Relaxed structures from a DFT study of interstitial O in a stack of amorphous SiO2 between Mo(110) electrodes with 1.8 more O per nm²

They can include metastable forms and reference structures, such as a clean host or a free molecule. Learned potentials proposed many of the starting structures, and made any amorphous part.

A periodic cell (Mo80O89Si42), relaxed in r2SCAN:
211
Lattice="10.3305 0 0 -0.961 10.8722 0 0.6395 -0.0669 28.3016" pbc="T T T"
Mo 8.017 3.104 0.031
Mo 5.336 3.778 0.026
Mo 2.8 4.303 0.003
Mo 2.485 7.205 0.01
Mo -0.111 7.763 0.014
Mo 7.407 8.559 0.005
Mo -0.444 10.695 0.028
Mo 8.184 0.475 0.113
Mo 2.971 1.729 0.064
Mo 7.732 5.87 0.089
Mo 2.117 9.873 0.108
Mo 4.402 0.009 2.146
Mo 1.27 6.102 2.127
Mo 8.71 9.541 2.142
Mo 9.384 1.394 2.211
Mo 6.747 2.106 2.214
Mo 4.159 2.746 2.216
Mo 1.475 3.425 2.193
Mo 9.162 4.104 2.204
Mo 6.535 4.813 2.193
Mo 3.908 5.481 2.156
Mo 8.939 6.818 2.156
Mo 6.266 7.552 2.168
Mo 3.669 8.183 2.187
Mo 1.02 8.892 2.168
Mo 6.043 10.267 2.178
Mo 1.693 0.744 2.259
Mo -0.054 7.673 4.242
Mo 5.554 1.076 4.441
Mo 2.908 1.733 4.444
Mo 7.959 3.115 4.436
Mo 5.315 3.799 4.449
Mo 2.679 4.457 4.414
Mo 0.046 5.129 4.439
Mo 7.716 5.829 4.417
Mo 5.089 6.51 4.427
Mo 2.467 7.176 4.397
Mo 7.466 8.591 4.417
Mo 4.845 9.227 4.41
Mo 2.197 9.905 4.426
Mo -0.469 10.623 4.441
Mo 8.17 0.431 4.457
Mo 0.251 2.437 4.473
O 9.358 8.867 5.53
Mo 4.357 0.062 6.629
Mo 6.251 7.56 6.62
Mo 1.665 0.79 6.734
Mo 6.723 2.124 6.711
Mo 4.072 2.788 6.7
Mo 1.453 3.473 6.679
Mo 9.123 4.185 6.693
Mo 6.497 4.798 6.651
Mo 3.833 5.523 6.655
Mo 1.22 6.166 6.691
Mo 8.848 6.887 6.697
Mo 3.604 8.216 6.665
Mo 1.006 8.937 6.65
Mo 6.006 10.261 6.723
Mo 9.36 1.484 6.754
Mo 8.513 9.759 7.076
Mo 7.744 5.985 8.747
Mo 5.11 6.508 8.724
Mo 5.535 1.043 8.781
Mo 2.93 1.685 8.792
Mo -0.002 5.162 8.816
Mo 4.793 9.292 8.824
Mo 2.161 9.944 8.754
Mo 0.207 2.646 8.903
Mo 7.858 3.074 8.949
Mo 2.466 7.29 8.941
Mo -0.22 7.934 8.893
Mo 5.217 3.982 8.954
Mo 2.622 4.434 8.959
Mo -0.415 10.456 9.048
Mo 8.162 0.68 9.054
Mo 7.246 8.591 9.058
O 1.851 2.805 10.052
O 9.354 6.322 10.329
O 4.123 7.037 10.525
O 9.641 0.465 10.568
O 6.438 3.273 10.595
Si 1.175 8.711 10.846
Si 4.311 5.43 10.931
O 7.202 8.592 10.99
O 2.752 5.057 11.384
Si 9.809 6.507 11.919
O 1.756 9.872 11.854
O 0.664 7.617 11.97
Si 6.549 3.989 12.059
Si 9.739 0.516 12.196
O 5.361 5.094 12.181
O 8.166 4.369 12.268
O 0.271 5.144 12.399
Si 7.668 8.559 12.523
O 0.89 0.928 12.603
Si 1.823 4.728 12.669
O 8.573 7.199 12.749
O 8.78 1.69 12.756
O 8.491 9.933 12.829
O 4.045 9.886 13.041
O 2.044 3.184 13.078
Si 2.451 10.106 13.285
O 6.664 2.997 13.38
Si 8.323 3.111 13.374
O 6.395 8.621 13.529
Si 1.785 1.707 13.676
O 3.092 0.754 13.822
O 2.374 5.607 13.893
Si 5.113 9.368 14.152
O 1.967 9.035 14.426
O 9.223 3.479 14.667
O 5.462 10.717 14.986
O 1.013 1.934 15.099
O 4.362 8.299 15.107
O 5.307 2.338 15.516
Si 2.371 5.34 15.483
Si 2.827 8.329 15.622
Si 0.106 3.138 15.734
O 3.742 4.547 15.837
O 1.062 4.453 15.924
Si 6.224 1.072 15.991
O 2.325 6.85 16.079
O 7.714 1.581 16.336
Si 4.888 3.6 16.45
O 6.266 4.4 16.852
O 2.752 9.29 16.919
O 9.819 2.661 17.176
O 5.238 6.747 17.339
O 5.555 0.619 17.398
Si 8.68 1.563 17.625
O 0.322 9.859 17.666
O 9.306 0.092 17.833
O 4.277 2.967 17.814
Si 6.401 5.669 17.851
O 7.955 6.125 18.054
Si 1.871 9.986 18.059
O 3.153 0.676 18.329
Si 4.545 1.474 18.352
Si 9.363 10.009 18.621
Si 4.464 6.622 18.798
O 8.738 8.529 18.801
O 2.906 6.154 18.899
O 7.833 1.809 19.009
O 0.194 6.554 19.08
Si 8.93 6.952 19.097
O 5.588 5.501 19.299
O 2.14 9.239 19.445
O 4.676 8.046 19.492
O 5.271 1.563 19.792
Si 1.592 6.229 19.89
O 9.788 10.674 20.05
Si 6.804 1.116 20.084
O 5.855 10.359 20.085
O 8.361 6.678 20.579
O 1.391 4.83 20.682
Si 5.176 9.012 20.672
O 1.968 7.305 21.049
Si 2.288 8.893 21.003
O 6.326 8.249 21.507
O 3.793 9.28 21.514
O 7.184 1.608 21.563
Si -0.227 10.486 21.636
Si 7.366 7.029 21.785
O 1.142 9.648 21.843
Si 1.266 4.3 22.2
O 6.539 5.725 22.193
O 8.772 9.761 22.216
O 10.267 3.364 22.339
O 0.981 0.976 22.467
O 2.522 3.318 22.6
Si 7.432 1.525 23.139
O 8.228 7.428 23.098
O 4.895 4.158 23.218
Si 10.363 2.02 23.26
O 1.241 5.528 23.264
O 8.981 1.203 23.449
Si 5.776 5.451 23.574
Si 8.375 8.96 23.564
O 7.241 2.987 23.76
Si 3.572 3.484 23.818
O 6.467 0.471 23.897
O 4.845 6.678 24.025
O 7.042 9.352 24.393
O 9.671 9.129 24.528
O 4.004 2.2 24.709
O 0.516 2.515 24.733
O 4.345 9.091 24.695
O 6.807 5.218 24.828
Si 1.779 5.609 24.815
O 2.965 4.514 24.901
Si 5.648 10.057 24.878
O 2.454 7.102 25.022
Si 4.041 7.55 25.116
Si 7.247 3.709 25.186
O 0.482 5.046 25.688
Si 10.384 3.422 26.045
O 8.668 3.532 25.953
O 6.081 3.042 26.121
Si 9.787 9.041 26.106
Si 4.516 2.332 26.281
O 5.707 10.441 26.459
O 4.623 7.39 26.661
O 9.302 7.611 26.754
O 0.93 9.312 26.756
O 8.829 10.119 26.905
O 2.483 5.561 27.175
Mo 5.516 9.091 28.126
Mo 6.17 0.87 28.226
Mo 0.781 5.071 28.228
Mo 0.9 2.388 28.291
Mo 5.777 6.375 28.285

A periodic cell (Mo80O89Si42), relaxed in r2SCAN:
211
Lattice="10.3305 0 0 -0.961 10.8722 0 0.6395 -0.0669 28.3016" pbc="T T T"
Mo 0.264 2.469 0.001
Mo 8.017 3.117 0.042
Mo 5.338 3.791 0.04
Mo 2.797 4.313 0.028
Mo 5.129 6.464 0.015
Mo 2.47 7.21 0.03
Mo -0.094 7.78 0.046
Mo 7.399 8.577 0.022
Mo -0.435 10.703 0.036
Mo 8.182 0.488 0.118
Mo 2.969 1.738 0.091
Mo 7.754 5.885 0.098
Mo 2.12 9.877 0.135
Mo 4.417 0.024 2.155
Mo 9.4 1.404 2.207
Mo 6.757 2.125 2.223
Mo 4.163 2.755 2.232
Mo 1.473 3.444 2.21
Mo 9.168 4.125 2.223
Mo 6.535 4.814 2.206
Mo 3.9 5.492 2.167
Mo 1.239 6.148 2.211
Mo 8.933 6.829 2.187
Mo 6.266 7.544 2.171
Mo 3.67 8.198 2.195
Mo 1.01 8.898 2.203
Mo 8.715 9.546 2.166
Mo 6.051 10.273 2.181
Mo 1.707 0.748 2.259
Mo 2.444 7.184 4.339
Mo 8.225 0.4 4.437
Mo 5.592 1.083 4.441
Mo 2.928 1.734 4.442
Mo 7.982 3.105 4.441
Mo 2.673 4.431 4.439
Mo 7.722 5.822 4.438
Mo 5.111 6.507 4.423
Mo -0.217 7.856 4.422
Mo 7.506 8.558 4.417
Mo 4.877 9.235 4.426
Mo 2.226 9.929 4.435
Mo -0.427 10.594 4.446
Mo 0.266 2.432 4.481
Mo 5.315 3.798 4.456
Mo 0.027 5.141 4.467
O 2.466 7.141 6.359
Mo 4.405 0.076 6.64
Mo 6.341 7.566 6.648
Mo 1.04 8.858 6.625
Mo 1.72 0.719 6.703
Mo 9.422 1.416 6.729
Mo 6.743 2.091 6.697
Mo 4.096 2.785 6.706
Mo 1.463 3.412 6.708
Mo 9.089 4.082 6.721
Mo 6.485 4.78 6.655
Mo 3.862 5.52 6.688
Mo 8.883 6.844 6.684
Mo 3.918 8.372 6.745
Mo 8.749 9.57 6.704
Mo 6.142 10.286 6.679
Mo 0.988 5.97 6.82
Mo 5.611 1.06 8.785
Mo 2.98 1.66 8.803
Mo 7.701 5.917 8.806
Mo 5.161 6.481 8.781
Mo 4.911 9.322 8.845
Mo 2.224 9.893 8.777
Mo 8.275 0.475 8.858
Mo 7.843 3.093 8.905
Mo 5.217 3.918 8.949
Mo -0.075 5.045 8.9
Mo -0.201 7.891 8.897
Mo -0.35 10.394 8.896
Mo 0.184 2.503 8.968
Mo 2.607 4.309 9.004
Mo 7.403 8.59 8.973
Mo 2.539 7.381 9.132
O 1.846 2.692 10.087
O 9.868 0.646 10.394
O 9.322 6.322 10.351
O 6.389 3.124 10.591
O 4.17 6.94 10.598
Si 4.267 5.318 10.937
O 7.063 8.469 10.898
Si 1.271 8.608 10.901
O 2.665 5.015 11.341
Si 9.751 6.52 11.942
O 1.74 9.854 11.869
Si 9.803 0.559 12.038
O 0.6 7.624 12.044
Si 6.49 3.854 12.051
O 5.254 4.902 12.205
O 8.073 4.367 12.257
O 0.199 5.141 12.414
Si 7.594 8.568 12.409
O 8.419 9.965 12.537
O 8.868 1.759 12.568
O 0.907 0.841 12.659
Si 1.755 4.716 12.655
O 8.498 7.226 12.725
O 4.037 9.912 13.024
O 1.959 3.172 13.063
Si 8.34 3.089 13.313
Si 2.447 10.13 13.284
O 6.696 2.85 13.352
O 6.393 8.692 13.492
Si 1.776 1.694 13.69
O 3.116 0.786 13.817
O 2.355 5.597 13.854
Si 5.107 9.407 14.135
O 1.971 9.075 14.443
O 9.229 3.431 14.621
O 5.45 10.753 14.973
O 1.028 1.926 15.124
O 4.369 8.331 15.096
Si 2.356 5.35 15.45
O 5.308 2.377 15.508
Si 2.835 8.349 15.621
Si 0.101 3.137 15.717
O 3.727 4.565 15.817
O 1.042 4.467 15.888
Si 6.218 1.106 15.979
O 2.323 6.862 16.04
O 7.711 1.595 16.339
Si 4.874 3.629 16.445
O 6.248 4.434 16.853
O 2.754 9.277 16.942
O 9.807 2.688 17.166
O 5.22 6.78 17.344
O 5.542 0.648 17.382
Si 8.675 1.586 17.628
O 0.319 9.857 17.684
O 9.316 0.123 17.846
O 4.257 2.992 17.804
Si 6.384 5.701 17.854
O 7.939 6.155 18.059
Si 1.87 9.997 18.066
O 3.143 0.692 18.31
Si 4.53 1.497 18.339
Si 9.36 10.029 18.637
Si 4.449 6.654 18.804
O 8.721 8.555 18.819
O 2.889 6.189 18.902
O 7.824 1.831 19.011
O 0.178 6.579 19.093
Si 8.913 6.975 19.108
O 5.571 5.529 19.301
O 4.668 8.073 19.503
O 2.146 9.28 19.466
O 5.257 1.588 19.779
Si 1.58 6.256 19.899
Si 6.788 1.145 20.084
O 5.843 10.388 20.094
O 9.788 10.691 20.067
O 8.343 6.69 20.587
O 1.388 4.857 20.692
Si 5.17 9.038 20.682
Si 2.285 8.918 21.02
O 1.956 7.332 21.057
O 6.325 8.28 21.513
O 3.791 9.299 21.534
O 7.154 1.645 21.566
Si -0.228 10.505 21.654
Si 7.35 7.048 21.792
O 1.142 9.671 21.865
Si 1.26 4.324 22.209
O 6.509 5.753 22.202
O 8.775 9.774 22.236
O 10.263 3.386 22.341
O 0.977 0.998 22.482
O 2.517 3.345 22.614
Si 7.418 1.549 23.139
O 8.213 7.439 23.106
O 4.891 4.174 23.245
Si 10.352 2.043 23.265
O 1.227 5.551 23.276
O 8.969 1.222 23.434
Si 5.765 5.473 23.593
Si 8.366 8.969 23.577
O 7.238 3.005 23.777
Si 3.562 3.506 23.838
O 6.458 0.489 23.896
O 4.832 6.693 24.057
O 7.03 9.369 24.399
O 9.658 9.119 24.549
O 3.989 2.227 24.737
O 0.493 2.54 24.741
O 4.332 9.109 24.702
O 6.809 5.242 24.836
Si 1.764 5.631 24.826
O 2.951 4.54 24.915
Si 5.636 10.076 24.88
O 2.439 7.123 25.043
Si 4.025 7.573 25.138
Si 7.243 3.732 25.2
O 0.474 5.068 25.708
O 8.66 3.561 25.975
O 6.076 3.069 26.136
Si 10.377 3.443 26.06
Si 9.782 9.033 26.126
Si 4.506 2.372 26.308
O 5.691 10.458 26.46
O 4.601 7.425 26.688
O 9.294 7.609 26.786
O 0.927 9.309 26.767
O 8.836 10.122 26.927
O 2.477 5.57 27.202
Mo 5.532 9.105 28.129
Mo 6.172 0.882 28.226
Mo 0.776 5.094 28.257

A periodic cell (Mo80O89Si42), relaxed in r2SCAN:
211
Lattice="10.3305 0 0 -0.961 10.8722 0 0.6395 -0.0669 28.3016" pbc="T T T"
Mo 8.002 3.097 0.025
Mo 5.329 3.788 0.041
Mo 2.798 4.307 0.036
Mo 5.122 6.463 0.002
Mo 2.444 7.202 0.041
Mo 7.412 8.565 0.029
Mo -0.454 10.704 0.042
Mo 8.173 0.489 0.106
Mo 2.961 1.738 0.093
Mo 7.749 5.89 0.107
Mo -0.124 7.806 0.061
Mo 2.097 9.87 0.132
Mo 4.404 0.028 2.157
Mo 9.379 1.393 2.213
Mo 6.736 2.108 2.221
Mo 4.147 2.747 2.232
Mo 1.451 3.433 2.211
Mo 9.126 4.102 2.2
Mo 6.516 4.805 2.202
Mo 3.902 5.491 2.167
Mo 1.222 6.153 2.182
Mo 8.92 6.829 2.197
Mo 6.261 7.543 2.168
Mo 3.676 8.215 2.181
Mo 1.005 8.901 2.226
Mo 8.703 9.543 2.165
Mo 6.038 10.27 2.177
Mo 1.691 0.742 2.261
Mo 8.223 0.397 4.44
Mo 5.557 1.058 4.447
Mo 7.906 3.044 4.444
Mo -0.223 4.994 4.449
Mo 7.676 5.808 4.436
Mo 5.087 6.506 4.439
Mo 2.651 7.398 4.406
Mo -0.246 7.904 4.445
Mo 7.502 8.543 4.431
Mo 4.91 9.279 4.429
Mo 2.911 1.73 4.458
Mo 0.256 2.427 4.481
Mo 5.31 3.772 4.466
Mo 2.718 4.403 4.452
Mo 2.213 9.935 4.453
Mo -0.455 10.582 4.461
O 1.418 5.949 4.753
Mo 4.389 0.051 6.642
Mo 6.303 7.541 6.64
Mo 1.687 0.74 6.719
Mo 9.385 1.399 6.747
Mo 6.749 2.08 6.724
Mo 4.098 2.758 6.722
Mo 1.456 3.395 6.732
Mo 9.126 4.125 6.734
Mo 6.508 4.773 6.672
Mo 3.89 5.495 6.716
Mo 8.889 6.863 6.687
Mo 3.66 8.191 6.712
Mo 1.025 8.895 6.655
Mo 8.698 9.573 6.717
Mo 6.049 10.222 6.678
Mo 1.244 6.134 6.809
Mo 5.599 1.019 8.808
Mo 2.983 1.641 8.81
Mo 7.707 5.917 8.805
Mo 5.164 6.471 8.778
Mo 4.859 9.295 8.795
Mo 2.201 9.916 8.78
Mo 8.263 0.438 8.884
Mo 7.839 3.107 8.926
Mo -0.031 5.087 8.858
Mo -0.239 7.893 8.853
Mo -0.4 10.408 8.92
Mo 0.19 2.536 8.969
Mo 5.225 3.913 8.964
Mo 2.6 4.353 8.995
Mo 2.524 7.272 8.969
Mo 7.372 8.591 8.979
O 1.861 2.707 10.076
O 9.342 6.295 10.332
O 9.832 0.694 10.407
O 6.42 3.148 10.607
O 4.131 6.945 10.562
Si 1.196 8.738 10.827
Si 4.263 5.332 10.937
O 7.071 8.447 10.906
O 2.681 5.005 11.364
Si 9.793 6.535 11.911
O 0.67 7.619 11.921
O 1.742 9.882 11.873
Si 9.788 0.594 12.051
Si 6.508 3.898 12.059
O 5.275 4.948 12.199
O 8.091 4.405 12.273
O 0.222 5.169 12.436
Si 7.611 8.579 12.408
O 8.396 9.999 12.537
O 8.87 1.797 12.601
O 0.903 0.859 12.652
Si 1.771 4.722 12.675
O 8.571 7.272 12.713
O 4.041 9.914 13.032
O 1.964 3.177 13.09
Si 8.345 3.132 13.338
Si 2.45 10.127 13.291
O 6.699 2.903 13.37
O 6.406 8.68 13.492
Si 1.77 1.695 13.702
O 3.103 0.776 13.839
O 2.372 5.603 13.873
Si 5.119 9.402 14.134
O 1.976 9.057 14.437
O 9.232 3.469 14.647
O 5.468 10.749 14.971
O 1.009 1.924 15.13
O 4.378 8.33 15.097
O 5.321 2.369 15.512
Si 2.373 5.349 15.466
Si 2.844 8.344 15.622
Si 0.105 3.147 15.734
O 3.745 4.562 15.823
O 1.063 4.463 15.909
Si 6.232 1.097 15.982
O 2.34 6.86 16.057
O 7.723 1.59 16.343
Si 4.894 3.626 16.446
O 6.267 4.434 16.849
O 2.761 9.282 16.936
O 9.809 2.697 17.182
O 5.232 6.779 17.342
O 5.553 0.639 17.384
Si 8.682 1.588 17.636
O 0.327 9.844 17.692
O 4.282 2.992 17.808
O 9.331 0.128 17.853
Si 6.396 5.701 17.851
O 7.949 6.16 18.057
Si 1.879 10 18.062
O 3.144 0.7 18.288
Si 4.539 1.492 18.335
Si 9.369 10.03 18.645
Si 4.459 6.65 18.801
O 8.723 8.559 18.832
O 2.9 6.186 18.898
O 7.824 1.828 19.016
O 0.187 6.585 19.084
Si 8.921 6.978 19.108
O 5.582 5.525 19.297
O 4.677 8.066 19.507
O 2.173 9.301 19.468
O 5.255 1.571 19.781
Si 1.587 6.258 19.89
Si 6.789 1.138 20.088
O 5.852 10.382 20.097
O 9.802 10.695 20.071
O 8.355 6.681 20.588
O 1.389 4.857 20.679
Si 5.18 9.032 20.685
O 1.96 7.338 21.045
Si 2.298 8.922 21.019
O 6.339 8.274 21.512
O 3.804 9.29 21.541
O 7.15 1.642 21.569
Si -0.217 10.508 21.659
Si 7.363 7.043 21.793
O 1.155 9.676 21.866
Si 1.261 4.326 22.197
O 6.52 5.751 22.205
O 8.785 9.775 22.235
O 10.265 3.388 22.338
O 0.982 1 22.49
O 2.516 3.347 22.607
Si 7.418 1.55 23.142
O 8.227 7.439 23.105
O 4.887 4.178 23.237
Si 10.354 2.048 23.267
O 1.233 5.562 23.253
O 8.97 1.227 23.433
Si 5.762 5.475 23.589
Si 8.375 8.97 23.575
O 7.234 3.008 23.777
Si 3.559 3.512 23.832
O 6.462 0.489 23.902
O 4.828 6.697 24.048
O 7.036 9.367 24.394
O 9.666 9.124 24.547
O 3.983 2.233 24.733
O 0.49 2.547 24.743
O 4.337 9.109 24.711
O 6.797 5.244 24.839
Si 1.758 5.638 24.806
O 2.946 4.548 24.906
Si 5.643 10.073 24.882
O 2.437 7.124 25.043
Si 4.025 7.571 25.139
Si 7.234 3.734 25.2
O 0.467 5.078 25.679
O 8.653 3.566 25.974
O 6.069 3.07 26.136
Si 10.372 3.464 26.055
Si 9.786 9.038 26.125
Si 4.496 2.371 26.305
O 5.708 10.454 26.463
O 4.6 7.412 26.687
O 9.303 7.609 26.78
O 0.928 9.322 26.769
O 8.824 10.115 26.922
O 2.473 5.555 27.214
Mo 5.496 9.1 28.133
Mo 6.151 0.872 28.21
Mo 0.891 2.395 28.291
Mo 0.785 5.104 28.286
